Relaxed surfaces of NbZr4C5 (I4/m)

Miller indices refer to the conventional cell with roughly a = 7.4 Å, c = 4.7 Å. A slab's termination, or an adsorbate's site, needn't be the most stable one. Unless it was free, the lattice is the bulk crystal's, which may come from another functional.

A (001) slab (20 C, 4 Nb and 16 Zr atoms), relaxed in r2SCAN:
40
Lattice="7.3673 0 0 0 7.3673 0 0 0 21.9936" pbc="T T F"
C 5.219 0.722 7.503
C 0.722 2.148 7.503
C 6.646 5.219 7.503
C 2.148 6.646 7.503
Zr 2.927 1.467 7.568
Zr 5.901 2.927 7.568
C 3.684 3.684 7.558
Zr 1.467 4.44 7.568
Zr 4.44 5.901 7.568
Nb 0 0 7.721
C 0 0 9.821
C 2.959 1.514 9.804
C 5.853 2.959 9.804
Nb 3.684 3.684 9.822
C 1.514 4.409 9.804
C 4.409 5.853 9.804
Zr 5.149 0.739 9.854
Zr 0.739 2.219 9.854
Zr 6.628 5.149 9.854
Zr 2.219 6.628 9.854
Zr 2.944 1.465 12.139
Zr 5.902 2.944 12.139
Zr 1.465 4.423 12.139
Zr 4.423 5.902 12.139
Nb 0 0 12.172
C 5.198 0.725 12.189
C 0.725 2.17 12.189
C 3.684 3.684 12.173
C 6.642 5.198 12.189
C 2.17 6.642 12.189
Nb 3.684 3.684 14.272
C 0 0 14.436
Zr 5.15 0.756 14.426
Zr 0.756 2.217 14.426
Zr 6.611 5.15 14.426
Zr 2.217 6.611 14.426
C 2.962 1.535 14.49
C 5.832 2.962 14.49
C 1.535 4.405 14.49
C 4.405 5.832 14.49

A (001) slab with H added as an adsorbate (20 C, 1 H, 4 Nb and 16 Zr atoms), relaxed in r2SCAN with the first 20 atoms held:
41
Lattice="7.3673 0 0 0 7.3673 0 0 0 21.9936" pbc="T T F"
C 5.219 0.722 6.253
Zr 2.927 1.467 6.318
C 0.722 2.148 6.253
Zr 5.901 2.927 6.318
C 3.684 3.684 6.308
Zr 1.467 4.44 6.318
C 6.646 5.219 6.253
Zr 4.44 5.901 6.318
C 2.148 6.646 6.253
Nb 0 0 6.471
C 0 0 8.571
Zr 5.149 0.739 8.604
C 2.959 1.514 8.554
Zr 0.739 2.219 8.604
C 5.853 2.959 8.554
Nb 3.684 3.684 8.572
C 1.514 4.409 8.554
Zr 6.628 5.149 8.604
C 4.409 5.853 8.554
Zr 2.219 6.628 8.604
C 5.188 0.727 10.948
Zr 2.947 1.464 10.897
Zr 5.899 2.95 10.877
C 3.687 3.686 10.931
Zr 1.463 4.417 10.878
C 6.645 5.197 10.932
Zr 4.422 5.903 10.873
C 2.171 6.645 10.943
Nb 0.001 7.362 10.895
C 0.732 2.174 10.95
Nb 3.709 3.745 13.01
C 7.356 0.003 13.191
Zr 5.192 0.738 13.153
Zr 0.709 2.229 13.158
C 5.846 2.965 13.237
C 1.527 4.426 13.23
Zr 6.62 5.152 13.163
C 4.403 5.816 13.242
Zr 2.195 6.579 13.156
C 2.953 1.532 13.303
H 2.979 1.237 14.39

A (001) slab with Cl added as an adsorbate (20 C, 1 Cl, 4 Nb and 16 Zr atoms), relaxed in r2SCAN with the first 20 atoms held:
41
Lattice="7.3673 0 0 0 7.3673 0 0 0 21.9936" pbc="T T F"
C 5.219 0.722 6.253
Zr 2.927 1.467 6.318
C 0.722 2.148 6.253
Zr 5.901 2.927 6.318
C 3.684 3.684 6.308
Zr 1.467 4.44 6.318
C 6.646 5.219 6.253
Zr 4.44 5.901 6.318
C 2.148 6.646 6.253
Nb 0 0 6.471
C 0 0 8.571
Zr 5.149 0.739 8.604
C 2.959 1.514 8.554
Zr 0.739 2.219 8.604
C 5.853 2.959 8.554
Nb 3.684 3.684 8.572
C 1.514 4.409 8.554
Zr 6.628 5.149 8.604
C 4.409 5.853 8.554
Zr 2.219 6.628 8.604
C 5.198 0.721 10.944
Zr 2.943 1.463 10.886
C 0.724 2.178 10.938
Zr 5.909 2.96 10.906
C 3.686 3.685 10.914
Zr 1.45 4.432 10.906
C 6.645 5.209 10.915
Zr 4.439 5.896 10.904
C 2.163 6.638 10.944
Nb 7.355 7.334 10.976
Nb 3.662 3.684 13.017
C 0.005 0.029 13.129
Zr 5.145 0.771 13.19
C 2.964 1.529 13.231
Zr 0.759 2.211 13.18
C 5.83 2.954 13.225
C 1.578 4.383 13.206
C 4.382 5.831 13.225
Zr 2.227 6.604 13.195
Zr 6.591 5.14 13.433
Cl 6.822 5.306 15.858

A (001) slab with Cl added as an adsorbate (20 C, 1 Cl, 4 Nb and 16 Zr atoms), relaxed in r2SCAN with the first 20 atoms held:
41
Lattice="7.3673 0 0 0 7.3673 0 0 0 21.9936" pbc="T T F"
C 5.219 0.722 6.253
Zr 2.927 1.467 6.318
C 0.722 2.148 6.253
Zr 5.901 2.927 6.318
C 3.684 3.684 6.308
Zr 1.467 4.44 6.318
C 6.646 5.219 6.253
Zr 4.44 5.901 6.318
C 2.148 6.646 6.253
Nb 0 0 6.471
C 0 0 8.571
Zr 5.149 0.739 8.604
C 2.959 1.514 8.554
Zr 0.739 2.219 8.604
C 5.853 2.959 8.554
Nb 3.684 3.684 8.572
C 1.514 4.409 8.554
Zr 6.628 5.149 8.604
C 4.409 5.853 8.554
Zr 2.219 6.628 8.604
C 5.195 0.727 10.924
Zr 2.931 1.461 10.904
Zr 5.914 2.943 10.888
C 3.686 3.689 10.909
Zr 1.466 4.422 10.908
C 6.639 5.181 10.94
Zr 4.411 5.902 10.894
Nb 0.028 0.008 10.982
C 0.731 2.162 10.959
C 2.162 6.642 10.954
Nb 3.696 3.661 13.01
C 7.29 7.329 13.067
Zr 5.152 0.759 13.157
C 3.04 1.606 13.15
C 5.847 2.961 13.239
Zr 6.596 5.143 13.177
C 4.387 5.85 13.237
Zr 0.783 2.201 13.311
C 1.527 4.399 13.254
Zr 2.214 6.603 13.328
Cl 1.487 0.648 15.509

A (310) slab (20 C, 4 Nb and 16 Zr atoms), relaxed in r2SCAN:
40
Lattice="4.6624 0 0 2.3312 11.6488 0 0 0 22.084" pbc="T T F"
C 4.663 0.074 7.526
C 4.662 4.573 7.541
C 2.331 6.992 7.518
Zr 2.331 0.036 7.611
C 2.331 2.33 7.591
Zr 2.331 4.621 7.63
Zr 4.663 6.979 7.604
Zr 2.331 9.324 7.619
C 4.662 9.322 7.616
Nb 4.662 2.334 7.752
C 4.662 2.333 9.829
C 2.331 9.318 9.842
C 4.662 11.603 9.842
Zr 2.331 2.336 9.917
C 2.331 4.66 9.905
Zr 4.662 4.685 9.917
Zr 2.331 6.987 9.883
C 4.663 7.026 9.852
Nb 4.663 9.313 9.861
Zr 2.331 11.628 9.893
C 2.331 2.375 12.242
Zr 4.662 2.35 12.191
Nb 2.331 4.665 12.223
C 4.662 4.66 12.242
C 2.331 6.952 12.232
Zr 4.662 6.991 12.201
Zr 2.331 9.294 12.167
C 4.662 9.318 12.179
Zr 4.662 11.643 12.167
C 2.331 11.646 12.255
Nb 2.331 11.644 14.332
C 2.331 0 14.493
Zr 2.331 2.294 14.473
C 2.331 4.656 14.468
Zr 4.662 4.654 14.465
Zr 2.331 6.999 14.48
C 2.331 9.406 14.543
Zr 4.662 9.358 14.454
C 4.662 2.255 14.558
C 4.663 6.986 14.566

A (310) slab with H added as an adsorbate (40 C, 1 H, 8 Nb and 32 Zr atoms), relaxed in r2SCAN with the first 40 atoms held:
81
Lattice="9.3248 0 0 2.3312 11.6488 0 0 0 22.084" pbc="T T F"
C 4.663 0.074 6.276
C 9.325 0.074 6.276
C 2.331 2.33 6.341
C 6.994 2.33 6.341
C 4.662 4.573 6.291
C 9.325 4.573 6.291
C 2.331 6.992 6.268
C 6.994 6.992 6.268
Zr 2.331 0.036 6.361
Zr 6.994 0.036 6.361
Zr 2.331 4.621 6.38
Zr 6.994 4.621 6.38
Zr 4.663 6.979 6.354
Zr 9.325 6.979 6.354
Zr 2.331 9.324 6.369
C 4.662 9.322 6.366
Zr 6.994 9.324 6.369
C 9.325 9.322 6.366
Nb 4.662 2.334 6.502
Nb 9.325 2.334 6.502
C 4.662 2.333 8.579
C 9.325 2.333 8.579
Zr 2.331 6.987 8.633
C 4.663 7.026 8.602
Zr 6.994 6.987 8.633
C 9.325 7.026 8.602
C 2.331 9.318 8.592
Nb 4.663 9.313 8.611
C 6.994 9.318 8.592
Nb 9.325 9.313 8.611
Zr 2.331 11.628 8.643
C 4.662 11.603 8.592
Zr 6.994 11.628 8.643
C 9.325 11.603 8.592
Zr 2.331 2.336 8.667
Zr 6.994 2.336 8.667
C 2.331 4.66 8.655
Zr 4.662 4.685 8.667
C 6.994 4.66 8.655
Zr 9.325 4.685 8.667
Zr 2.328 0 10.915
Zr 6.996 0 10.914
Zr 4.661 2.357 10.929
Zr 9.326 2.353 10.933
Zr 4.659 6.988 10.946
Zr 9.329 6.989 10.947
Zr 2.331 9.294 10.905
C 4.665 9.322 10.949
Zr 6.993 9.29 10.928
C 9.321 9.322 10.949
C 4.661 0.003 11.022
C 9.324 0.002 11.005
C 2.329 2.377 10.988
C 6.995 2.38 10.989
Nb 2.331 4.663 10.962
C 4.661 4.659 10.99
Nb 6.994 4.653 10.955
C 9.326 4.66 10.988
C 2.332 6.954 10.981
C 6.994 6.957 10.987
Nb 9.322 0.01 13.078
Nb 4.66 0.07 13.079
C 2.326 0.013 13.245
C 7.009 0.014 13.246
Zr 2.321 2.303 13.217
Zr 7.004 2.303 13.218
C 2.332 4.656 13.221
Zr 4.658 4.653 13.211
C 6.994 4.661 13.22
Zr 9.33 4.652 13.21
Zr 2.331 6.993 13.228
Zr 6.994 6.95 13.213
Zr 4.62 9.361 13.19
Zr 9.367 9.362 13.19
C 4.663 2.245 13.308
C 9.326 2.262 13.301
C 4.658 6.978 13.313
C 9.331 6.98 13.311
C 2.332 9.4 13.295
C 6.995 9.398 13.354
H 6.969 9.083 14.434

A (310) slab with Cl added as an adsorbate (40 C, 1 Cl, 8 Nb and 32 Zr atoms), relaxed in r2SCAN with the first 40 atoms held:
81
Lattice="9.3248 0 0 2.3312 11.6488 0 0 0 22.084" pbc="T T F"
C 4.663 0.074 6.276
C 9.325 0.074 6.276
C 2.331 2.33 6.341
C 6.994 2.33 6.341
C 4.662 4.573 6.291
C 9.325 4.573 6.291
C 2.331 6.992 6.268
C 6.994 6.992 6.268
Zr 2.331 0.036 6.361
Zr 6.994 0.036 6.361
Zr 2.331 4.621 6.38
Zr 6.994 4.621 6.38
Zr 4.663 6.979 6.354
Zr 9.325 6.979 6.354
Zr 2.331 9.324 6.369
C 4.662 9.322 6.366
Zr 6.994 9.324 6.369
C 9.325 9.322 6.366
Nb 4.662 2.334 6.502
Nb 9.325 2.334 6.502
C 4.662 2.333 8.579
C 9.325 2.333 8.579
Zr 2.331 6.987 8.633
C 4.663 7.026 8.602
Zr 6.994 6.987 8.633
C 9.325 7.026 8.602
C 2.331 9.318 8.592
Nb 4.663 9.313 8.611
C 6.994 9.318 8.592
Nb 9.325 9.313 8.611
Zr 2.331 11.628 8.643
C 4.662 11.603 8.592
Zr 6.994 11.628 8.643
C 9.325 11.603 8.592
Zr 2.331 2.336 8.667
Zr 6.994 2.336 8.667
C 2.331 4.66 8.655
Zr 4.662 4.685 8.667
C 6.994 4.66 8.655
Zr 9.325 4.685 8.667
Zr 9.325 2.355 10.942
Zr 2.331 9.291 10.915
C 4.663 9.32 10.921
Zr 6.994 9.29 10.914
C 9.324 9.32 10.924
Zr 4.663 11.644 10.913
Zr 9.325 11.645 10.914
C 2.336 2.379 10.998
Zr 4.663 2.364 10.964
C 6.989 2.377 10.999
Nb 2.371 4.664 11.005
C 4.662 4.659 10.985
Nb 6.955 4.665 11.004
C 9.324 4.661 10.991
C 2.336 6.952 10.988
Zr 4.662 6.979 10.971
C 6.988 6.951 10.987
Zr 9.325 6.986 10.952
C 2.332 11.646 11.006
C 6.993 11.648 11
Nb 4.661 0.008 13.076
Nb 2.334 11.645 13.078
C 2.325 0 13.236
Zr 2.328 2.29 13.233
Zr 6.997 2.289 13.233
C 2.318 4.658 13.185
C 7.008 4.656 13.185
Zr 9.324 4.657 13.214
Zr 2.329 7.008 13.237
Zr 6.995 7.007 13.236
Zr 4.665 9.354 13.203
Zr 9.321 9.359 13.204
C 9.327 11.647 13.235
C 4.662 2.205 13.277
C 9.324 2.25 13.298
C 4.662 7.014 13.295
C 9.325 6.993 13.307
C 2.331 9.401 13.283
C 6.995 9.394 13.285
Zr 4.662 4.666 13.463
Cl 4.666 4.549 15.925

A (310) slab with Cl added as an adsorbate (40 C, 1 Cl, 8 Nb and 32 Zr atoms), relaxed in r2SCAN with the first 40 atoms held:
81
Lattice="9.3248 0 0 2.3312 11.6488 0 0 0 22.084" pbc="T T F"
C 4.663 0.074 6.276
C 9.325 0.074 6.276
C 2.331 2.33 6.341
C 6.994 2.33 6.341
C 4.662 4.573 6.291
C 9.325 4.573 6.291
C 2.331 6.992 6.268
C 6.994 6.992 6.268
Zr 2.331 0.036 6.361
Zr 6.994 0.036 6.361
Zr 2.331 4.621 6.38
Zr 6.994 4.621 6.38
Zr 4.663 6.979 6.354
Zr 9.325 6.979 6.354
Zr 2.331 9.324 6.369
C 4.662 9.322 6.366
Zr 6.994 9.324 6.369
C 9.325 9.322 6.366
Nb 4.662 2.334 6.502
Nb 9.325 2.334 6.502
C 4.662 2.333 8.579
C 9.325 2.333 8.579
Zr 2.331 6.987 8.633
C 4.663 7.026 8.602
Zr 6.994 6.987 8.633
C 9.325 7.026 8.602
C 2.331 9.318 8.592
Nb 4.663 9.313 8.611
C 6.994 9.318 8.592
Nb 9.325 9.313 8.611
Zr 2.331 11.628 8.643
C 4.662 11.603 8.592
Zr 6.994 11.628 8.643
C 9.325 11.603 8.592
Zr 2.331 2.336 8.667
Zr 6.994 2.336 8.667
C 2.331 4.66 8.655
Zr 4.662 4.685 8.667
C 6.994 4.66 8.655
Zr 9.325 4.685 8.667
Zr 6.991 0.007 10.923
Zr 9.331 6.994 10.943
Zr 2.331 9.294 10.916
C 4.661 9.317 10.927
Zr 6.994 9.293 10.916
C 9.326 9.325 10.927
Zr 4.653 11.639 10.906
C 9.319 -0.001 11.007
C 2.321 2.375 10.986
Zr 4.67 2.357 10.963
C 6.986 2.387 11.007
Zr 9.314 2.352 10.954
Nb 6.964 4.642 11.012
Nb 2.346 4.666 10.988
C 4.674 4.655 11.015
C 9.352 4.662 10.99
C 2.339 6.951 10.987
Zr 4.666 6.985 10.96
C 6.994 6.968 10.974
C 6.99 11.643 10.991
Nb 4.639 0.01 13.068
C 7.072 4.724 13.111
Nb 11.646 11.644 13.083
C 7 0.017 13.248
C 4.593 2.158 13.212
Zr 2.319 2.279 13.213
C 2.363 4.659 13.213
Zr 9.334 4.67 13.206
Zr 2.337 7.006 13.233
Zr 7.01 7.009 13.219
Zr 4.664 9.354 13.204
Zr 9.321 9.367 13.204
C 4.649 11.639 13.233
C 9.302 2.254 13.304
C 4.666 6.97 13.322
C 9.339 6.998 13.304
C 2.332 9.404 13.288
C 6.992 9.39 13.28
Zr 6.981 2.303 13.357
Zr 4.675 4.654 13.354
Cl 5.82 3.543 15.55
